Relaxed crystal structures

Zr2SiN4 (P-6m2), relaxed in r2SCAN:
{"group": "P-6m2", "cell": {"a": 3.319, "c": 8.263}, "sites": [["Zr", "2g", 0, 0, 0.3166], ["Si", "1c", "1/3", "2/3", 0], ["N", "1a", 0, 0, 0], ["N", "1f", "2/3", "1/3", 0.5], ["N", "2h", "1/3", "2/3", 0.2178]]}

Zr2SiN4 (Pnma), relaxed in r2SCAN:
{"group": "Pnma", "cell": {"a": 10.739, "b": 6.39, "c": 4.992}, "sites": [["Zr", "4a", 0, 0, 0], ["Zr", "4c", 0.2797, 0.25, 0.9871], ["Si", "4c", 0.0959, 0.25, 0.4271], ["N", "4c", 0.0908, 0.25, 0.7675], ["N", "4c", 0.4461, 0.25, 0.227], ["N", "8d", 0.1654, 0.0342, 0.2695]]}

Zr2SiN4 (P212121), relaxed in r2SCAN:
{"group": "P2_12_12_1", "cell": {"a": 10.74, "b": 6.389, "c": 4.995}, "sites": [["Zr", "4a", 0.0075, -0.0086, 0.251], ["Zr", "4a", 0.2796, 0.2583, 0.2376], ["Si", "4a", 0.0958, 0.247, 0.6777], ["N", "4a", 0.0908, 0.2481, 0.018], ["N", "4a", 0.4462, 0.2546, 0.4766], ["N", "4a", 0.1657, 0.0309, 0.5216], ["N", "4a", 0.1653, 0.4625, 0.519]]}

Zr2SiN4 (Fddd), relaxed in r2SCAN:
{"group": "Fddd", "origin": 2, "cell": {"a": 6.164, "b": 11.128, "c": 9.741}, "sites": [["Si", "8a", 0.125, 0.125, 0.125], ["Zr", "16g", 0.125, 0.125, 0.4296], ["N", "32h", -0.0381, 0.052, 0.2449]]}

Zr2SiN4 (P21/c), relaxed in r2SCAN:
{"group": "P2_1/n", "cell": {"a": 5.404, "b": 6.506, "c": 8.914, "beta": 98.5}, "sites": [["Zr", "4e", 0.2804, 0.3517, 0.5623], ["Zr", "4e", 0.2994, 1.0012, 0.3009], ["Si", "4e", 0.2239, 0.7866, 0.5832], ["N", "4e", 0.2945, 0.0344, 0.5522], ["N", "4e", 1.012, 0.769, 0.7085], ["N", "4e", 0.5094, 0.6541, 0.6317], ["N", "4e", 0.1183, 0.6556, 0.4153]]}

Zr2SiN4 (P63/mmc), relaxed in r2SCAN:
{"group": "P6_3/mmc", "cell": {"a": 3.329, "c": 16.217}, "sites": [["Zr", "4f", "1/3", "2/3", 0.0887], ["Si", "2d", "2/3", "1/3", 0.25], ["N", "2a", 0, 0, 0], ["N", "2c", "1/3", "2/3", 0.25], ["N", "4f", "2/3", "1/3", 0.1394]]}

Zr2SiN4 (Pmma), relaxed in r2SCAN:
{"group": "Pmma", "cell": {"a": 6.038, "b": 3.145, "c": 8.745}, "sites": [["Zr", "2e", 0.25, 0, 0.8041], ["Zr", "2d", 0, 0.5, 0.5], ["Si", "2f", 0.25, 0.5, 0.1451], ["N", "2e", 0.25, 0, 0.0453], ["N", "2e", 0.25, 0, 0.5196], ["N", "4j", -0.0026, 0.5, 0.2451]]}

Zr2SiN4 (P21/m), relaxed in r2SCAN:
{"group": "P2_1/m", "cell": {"a": 7.975, "b": 3.205, "c": 7.412, "beta": 111.04}, "sites": [["Zr", "2e", 0.5757, 0.25, 0.7201], ["Zr", "2e", 0.7928, 0.25, 0.4216], ["Si", "2e", 0.9317, 0.75, 0.0952], ["N", "2e", 0.8684, 0.25, 0.9686], ["N", "2e", 0.9315, 0.75, 0.3182], ["N", "2e", 0.5428, 0.25, 0.2044], ["N", "2e", 0.6802, 0.75, 0.5489]]}

Zr2SiN4 (I41/amd), relaxed in r2SCAN:
{"group": "I4_1/amd", "origin": 1, "cell": {"a": 12.241, "c": 8.854}, "sites": [["Zr", "16h", 0, 0.1346, 0.3286], ["Zr", "16f", 0.6259, 0.25, 0.125], ["Si", "16g", 0.1259, 0.1259, 0], ["N", "16h", 0, 0.1301, 0.0952], ["N", "16h", 0, 0.1247, 0.6163], ["N", "32i", 0.1269, 0.244, 0.8788]]}

Zr2SiN4 (P-4m2), relaxed in r2SCAN:
{"group": "P-4m2", "cell": {"a": 3.089, "c": 8.714}, "sites": [["Si", "1a", 0, 0, 0], ["N", "2g", 0, 0.5, 0.1027], ["Zr", "2g", 0, 0.5, 0.341], ["N", "2g", 0, 0.5, 0.623]]}

Zr2SiN4 (Pmna), relaxed in r2SCAN:
{"group": "Pmna", "cell": {"a": 8.859, "b": 8.716, "c": 4.473}, "sites": [["Zr", "4g", 0.25, 0.3395, 0.25], ["Zr", "4h", 0, 0.3486, 0.7469], ["Si", "4e", 0.1378, 0, 0], ["N", "4g", 0.25, 0.0996, 0.25], ["N", "4g", 0.25, 0.6244, 0.25], ["N", "4h", 0, 0.1172, 0.837], ["N", "4h", 0, 0.381, 0.2542]]}

Zr2SiN4 (Cmmm), relaxed in r2SCAN:
{"group": "Cmmm", "cell": {"a": 17.501, "b": 6.037, "c": 3.146}, "sites": [["Zr", "4g", 0.1549, 0, 0], ["Zr", "4j", 0, 0.2554, 0.5], ["Si", "4h", 0.3245, 0, 0.5], ["N", "2a", 0, 0, 0], ["N", "2b", 0.5, 0, 0], ["N", "4g", 0.2744, 0, 0], ["N", "8q", 0.1281, 0.2423, 0.5]]}

Zr2SiN4 (Pbam), relaxed in r2SCAN:
{"group": "Pbam", "cell": {"a": 5.391, "b": 8.784, "c": 3.119}, "sites": [["Si", "2a", 0, 0, 0], ["Zr", "4h", 0.0871, 0.3248, 0.5], ["N", "4h", 0.2341, 0.0511, 0.5], ["N", "4g", 0.3812, 0.3076, 0]]}

Zr2SiN4 (Pnma), relaxed in r2SCAN:
{"group": "Pnma", "cell": {"a": 10.084, "b": 3.105, "c": 10.335}, "sites": [["Zr", "4c", 0.7117, 0.25, 0.5941], ["Zr", "4c", 0.4403, 0.25, 0.1255], ["Si", "4c", 0.378, 0.25, 0.6553], ["N", "4c", 0.212, 0.25, 0.2016], ["N", "4c", 0.1208, 0.25, 0.4849], ["N", "4c", 0.5291, 0.25, 0.7335], ["N", "4c", 0.3827, 0.25, 0.4917]]}

Zr2GeN4 (P212121), relaxed in r2SCAN:
{"group": "P2_12_12_1", "cell": {"a": 10.862, "b": 6.419, "c": 5.139}, "sites": [["Zr", "4a", 0.0147, -0.0185, 0.2521], ["Zr", "4a", 0.2796, 0.2672, 0.236], ["Ge", "4a", 0.0963, 0.2429, 0.685], ["N", "4a", 0.0911, 0.2455, 0.0358], ["N", "4a", 0.4401, 0.2599, 0.4845], ["N", "4a", 0.1669, 0.0144, 0.5154], ["N", "4a", 0.1665, 0.4693, 0.5095]]}

Zr2GeN4 (Pmma), relaxed in r2SCAN:
{"group": "Pmma", "cell": {"a": 6.146, "b": 3.19, "c": 8.901}, "sites": [["Zr", "2e", 0.25, 0, 0.7958], ["Zr", "2d", 0, 0.5, 0.5], ["Ge", "2f", 0.25, 0.5, 0.1429], ["N", "2e", 0.25, 0, 0.0313], ["N", "2e", 0.25, 0, 0.5165], ["N", "4j", -0.011, 0.5, 0.2507]]}

Zr2SiN4 (Cmce), relaxed in r2SCAN:
{"group": "Cmce", "cell": {"a": 5.683, "b": 10.643, "c": 11.255}, "sites": [["Zr", "8f", 0, 0.0614, 0.127], ["Zr", "8f", 0, 0.1562, 0.5046], ["Si", "8e", 0.25, 0.3139, 0.25], ["N", "8d", 0.2443, 0, 0], ["N", "8f", 0, 0.0903, 0.7437], ["N", "16g", 0.2425, 0.2225, 0.1236]]}

Zr2GeN4 (Cmce), relaxed in r2SCAN:
{"group": "Cmce", "cell": {"a": 5.789, "b": 10.687, "c": 11.612}, "sites": [["Zr", "8f", 0, 0.0637, 0.1216], ["Zr", "8f", 0, 0.1558, 0.5013], ["Ge", "8e", 0.25, 0.3194, 0.25], ["N", "8d", 0.2451, 0, 0], ["N", "8f", 0, 0.0737, 0.7442], ["N", "16g", 0.2393, 0.2238, 0.1185]]}
